Relaxed surfaces of ZrSi2 (Cmcm)

Miller indices refer to the conventional cell with roughly a = 3.7 Å, b = 14.7 Å, c = 3.7 Å. A slab's termination, or an adsorbate's site, needn't be the most stable one. Unless it was free, the lattice is the bulk crystal's, which may come from another functional.

A (261) slab (32 Si and 16 Zr atoms), relaxed in r2SCAN:
48
Lattice="8.2077 0 0 -2.4848 8.9271 0 0 0 25.2925" pbc="T T F"
Si 1.849 0.009 7.587
Si 0.889 3.68 7.703
Si 2.571 5.292 7.779
Zr 0.078 6.363 7.811
Zr 3.183 2.362 8.097
Si 1.67 8.537 8.282
Si 5.721 2.576 8.892
Si 4.095 8.101 8.89
Zr 4.928 5.439 9.132
Si -0.834 4.25 9.151
Zr 0.044 1.478 9.374
Si -1.63 7.709 9.517
Si 0.836 7.238 10.276
Zr 1.666 4.543 10.409
Si 2.471 1.62 10.508
Si 4.129 3.34 10.583
Zr 4.975 0.58 10.779
Si 3.326 6.804 10.934
Si 5.757 6.326 11.632
Zr 6.568 3.607 11.743
Si 7.426 0.763 11.865
Si 0.844 2.507 12.011
Zr -0.799 8.561 12.166
Si 0.029 5.859 12.314
Si 2.493 5.423 12.979
Zr 3.321 2.721 13.126
Si 1.678 8.775 13.281
Si 5.789 1.592 13.427
Zr 4.161 7.675 13.55
Si 4.973 4.956 13.66
Si -0.804 4.478 14.359
Zr 0.032 1.775 14.513
Si -1.607 7.942 14.709
Si 2.536 0.735 14.784
Zr 0.856 6.739 14.883
Si 1.686 4.044 15.017
Si 4.152 3.573 15.775
Zr 4.963 0.877 15.918
Si 3.356 7.032 16.142
Zr 5.802 5.843 16.161
Si 6.635 3.181 16.402
Si 5.009 8.706 16.4
Si 0.852 2.745 17.011
Zr -0.661 8.92 17.195
Zr 2.444 4.919 17.482
Si -0.048 5.99 17.514
Si 1.633 7.602 17.589
Si 3.158 2.345 17.705

A (281) slab (36 Si and 18 Zr atoms), relaxed in r2SCAN:
54
Lattice="8.2077 0 0 0.7908 9.934 0 0 0 25.854" pbc="T T F"
Si 1.931 0.828 7.637
Zr 7.498 0.872 7.701
Si 6.702 3.402 7.748
Si 5.662 7.026 8.286
Si 0.797 2.957 8.484
Si 7.445 8.439 8.519
Zr 8.057 5.7 8.562
Zr 4.939 9.746 8.857
Si 3.288 2.437 9.054
Si 2.41 5.877 9.38
Si 5.773 1.952 9.531
Zr 4.952 4.668 9.7
Si 4.063 7.478 9.938
Zr 1.654 8.747 9.913
Si 8.222 1.428 10.273
Si 2.504 0.893 10.861
Si 7.369 4.674 10.869
Zr 1.658 3.615 11.017
Si 0.818 6.4 11.148
Zr 6.559 7.565 11.136
Si 4.952 0.31 11.434
Si 8.214 9.699 12.022
Si 4.112 3.615 12.089
Zr 6.575 2.474 12.27
Zr 3.259 6.464 12.349
Si 5.729 5.333 12.465
Si 2.445 9.171 12.624
Si 4.935 8.615 13.23
Si 0.86 2.518 13.389
Zr 3.33 1.387 13.505
Zr 8.221 5.378 13.584
Si 2.476 4.236 13.765
Si 7.373 8.086 13.832
Si 1.637 7.541 14.42
Zr 0.029 0.286 14.719
Si 5.771 1.452 14.706
Zr 4.93 4.236 14.837
Si 7.427 3.177 14.985
Si 4.084 6.959 14.993
Si 6.574 6.423 15.581
Si 2.525 0.373 15.916
Zr 5.725 9.039 15.941
Zr 1.637 3.183 16.154
Si 0.816 5.9 16.323
Si 4.178 1.975 16.474
Si 3.301 5.414 16.8
Zr 2.441 8.039 16.997
Zr 6.739 2.151 17.292
Si 8.142 9.346 17.335
Si 5.792 4.894 17.37
Si 0.927 0.825 17.568
Si 8.095 4.449 18.106
Si 4.657 7.023 18.217
Zr 7.298 6.979 18.153

A (1 13 0) slab (40 Si and 20 Zr atoms), relaxed in r2SCAN:
60
Lattice="3.6664 0 0 0 25.0939 0 0 0 28.8268" pbc="T T F"
Si 2.75 22.635 7.57
Zr 0.917 20.807 7.881
Si 2.75 0.986 8.939
Zr 0.917 24.158 8.864
Si 0.917 18.463 9.19
Si 2.75 20.009 9.81
Zr 0.917 2.59 9.976
Si 2.75 4.497 10.042
Si 0.917 21.836 10.383
Si 2.75 23.563 10.927
Zr 0.917 6.111 11.066
Si 2.75 8.019 11.101
Zr 2.75 17.588 11.251
Si 0.917 15.433 11.358
Si 0.917 0.232 11.473
Si 2.75 1.992 12.03
Zr 0.917 9.644 12.109
Si 2.75 11.558 12.145
Zr 2.75 21.166 12.413
Si 0.917 19.148 12.459
Si 0.917 3.733 12.577
Si 2.75 15.165 12.799
Si 2.75 5.493 13.124
Zr 0.917 13.166 13.149
Zr 2.75 24.7 13.532
Si 0.917 7.267 13.635
Si 0.917 22.696 13.684
Si 2.75 18.682 13.95
Si 2.75 9.022 14.149
Zr 0.917 16.7 14.191
Zr 2.75 3.104 14.636
Si 0.917 10.783 14.678
Si 0.917 1.123 14.877
Si 2.75 22.203 15.143
Si 2.75 12.537 15.192
Zr 0.917 20.199 15.295
Zr 2.75 6.638 15.678
Si 0.917 14.312 15.703
Si 0.917 4.64 16.028
Si 2.75 16.072 16.249
Si 2.75 0.657 16.368
Zr 0.917 23.733 16.413
Si 0.917 8.247 16.681
Zr 2.75 10.161 16.718
Si 0.917 17.812 16.796
Si 2.75 19.572 17.354
Si 2.75 4.372 17.469
Zr 0.917 2.217 17.576
Si 0.917 11.786 17.726
Zr 2.75 13.693 17.76
Si 0.917 21.335 17.899
Si 2.75 23.063 18.443
Si 0.917 15.308 18.785
Zr 2.75 17.215 18.85
Si 0.917 24.89 19.016
Si 2.75 1.342 19.636
Si 0.917 18.819 19.888
Zr 2.75 20.741 19.963
Zr 2.75 24.091 20.946
Si 0.917 22.263 21.257

A (0 12 1) slab (36 Si and 18 Zr atoms), relaxed in r2SCAN:
54
Lattice="3.6873 0 0 1.8436 23.2207 0 0 0 28.218" pbc="T T F"
Si 3.687 0.055 7.57
Zr 1.844 1.878 7.833
Zr 3.687 21.795 8.888
Si 1.844 19.892 9.009
Si 1.844 4.254 9.09
Si 3.687 2.715 9.73
Zr 3.687 18.321 10.075
Si 1.844 16.433 10.207
Si 1.844 0.929 10.365
Si 1.844 22.429 10.941
Zr 3.687 5.151 11.119
Si 1.844 7.233 11.237
Zr 3.687 14.83 11.22
Si 1.844 12.936 11.361
Si 3.687 20.7 11.536
Si 1.844 9.365 12.014
Si 1.844 18.963 12.118
Zr 3.687 1.629 12.377
Si 1.844 3.648 12.411
Zr 3.687 11.328 12.378
Si 3.687 17.235 12.705
Si 1.844 5.888 13.234
Si 1.844 15.496 13.26
Zr 3.687 7.89 13.483
Zr 1.844 21.388 13.574
Si 1.844 0.151 13.718
Si 3.687 13.757 13.829
Si 1.844 12.038 14.389
Si 1.844 2.424 14.5
Zr 3.687 4.408 14.644
Zr 1.844 17.906 14.735
Si 3.687 10.299 14.958
Si 3.687 19.908 14.984
Si 1.844 8.56 15.513
Zr 3.687 0.946 15.841
Zr 1.844 14.468 15.84
Si 3.687 22.148 15.807
Si 3.687 6.833 16.1
Si 3.687 16.431 16.204
Si 1.844 5.096 16.682
Si 3.687 12.86 16.857
Zr 1.844 10.965 16.998
Si 3.687 18.563 16.981
Zr 1.844 20.644 17.099
Si 3.687 3.367 17.277
Si 1.844 1.646 17.853
Si 3.687 9.363 18.011
Zr 1.844 7.475 18.143
Si 1.844 23.08 18.488
Si 3.687 21.542 19.128
Si 3.687 5.904 19.209
Zr 1.844 4.001 19.33
Zr 1.844 0.697 20.385
Si 3.687 2.52 20.648

A (191) slab (32 Si and 16 Zr atoms), relaxed in r2SCAN:
48
Lattice="5.1998 0 0 -1.3664 13.8619 0 0 0 28.3447" pbc="T T F"
Si 3.256 3.648 7.956
Zr 0.657 3.183 8.322
Si 0.676 0.712 9.096
Si 1.984 5.32 9.391
Si 4.513 5.324 9.369
Zr 3.277 1.107 9.654
Zr 0.587 7.576 10.484
Si 1.94 12.585 10.724
Si 1.941 3.253 10.788
Si 4.587 3.26 10.788
Si 3.154 8.257 10.843
Zr -0.664 12.715 11.032
Si -0.59 9.985 11.346
Zr 3.254 5.526 11.858
Si 2.009 1.049 12.167
Si 4.565 1.057 12.169
Zr 1.945 10.472 12.303
Si 0.653 5.875 12.481
Si 1.941 7.814 12.926
Zr 0.682 3.29 13.294
Si 0.642 12.725 13.529
Si 3.225 12.725 13.525
Zr -0.664 8.285 13.636
Si 3.289 3.705 13.867
Si 4.555 5.663 14.478
Zr 3.309 1.083 14.709
Si 0.635 10.504 14.816
Si 3.253 10.505 14.819
Zr 1.962 6.078 15.051
Si 0.703 1.554 15.418
Si 1.992 3.493 15.864
Zr -0.667 12.757 16.042
Si 0.635 8.318 16.177
Si 3.279 8.31 16.175
Zr 4.59 3.842 16.487
Si 1.868 13.244 16.999
Zr 1.942 10.514 17.313
Si 4.69 1.11 17.502
Si 0.704 6.115 17.557
Si 3.257 6.108 17.557
Si -0.662 10.645 17.62
Zr 2.057 1.791 17.861
Zr -0.633 8.26 18.69
Si 0.66 4.048 18.954
Si 3.331 4.044 18.976
Si 1.968 8.655 19.248
Zr 1.987 6.185 20.023
Si 4.588 5.719 20.389

A (1 11 1) slab (36 Si and 18 Zr atoms), relaxed in r2SCAN:
54
Lattice="5.1998 0 0 1.2187 16.1167 0 0 0 25.7874" pbc="T T F"
Zr 4.446 4.53 7.826
Si 1.833 4.933 8.188
Si 5.801 9.692 8.333
Si 4.588 13.511 8.517
Si 1.782 13.551 8.628
Si 3.207 15.456 8.635
Zr 3.204 9.347 8.743
Si 3.266 6.687 8.789
Zr 1.938 2.176 8.959
Si 4.536 2.394 9.298
Zr 0.631 7.101 9.772
Si 1.864 11.44 9.864
Si 4.547 11.459 9.866
Zr 5.788 15.851 10.002
Si 0.614 4.321 10.19
Si 1.972 0.263 10.857
Zr 3.223 4.775 10.928
Si 4.517 9.151 11.147
Si 1.912 9.155 11.157
Zr 3.216 13.671 11.205
Si 3.32 2.097 11.429
Si 5.817 13.977 11.902
Zr 0.689 2.433 12.139
Si 1.916 6.867 12.31
Si 4.544 6.853 12.284
Zr 5.828 11.313 12.437
Si 1.866 15.869 12.719
Si 3.245 11.69 13.068
Zr 3.265 0.13 13.35
Si 1.976 4.575 13.478
Si 4.548 4.59 13.504
Zr 3.204 9.01 13.648
Si 4.494 13.582 13.885
Si 5.772 9.345 14.358
Si 1.981 2.288 14.63
Si 4.575 2.292 14.64
Zr 1.895 13.888 14.582
Zr 0.67 6.668 14.86
Si 1.92 11.179 14.931
Si 3.279 7.121 15.598
Zr 4.523 11.709 15.785
Si 2.029 0.003 15.924
Si 5.764 16.1 15.921
Zr 3.261 4.341 16.016
Si 4.557 9.048 16.49
Zr 1.954 9.267 16.829
Zr 0.689 2.095 17.045
Si 0.627 4.755 16.999
Si 1.905 12.103 17.152
Si 3.329 14.008 17.16
Si 5.723 14.048 17.271
Si 3.291 1.751 17.454
Si 2.06 6.51 17.599
Zr 4.646 6.913 17.961
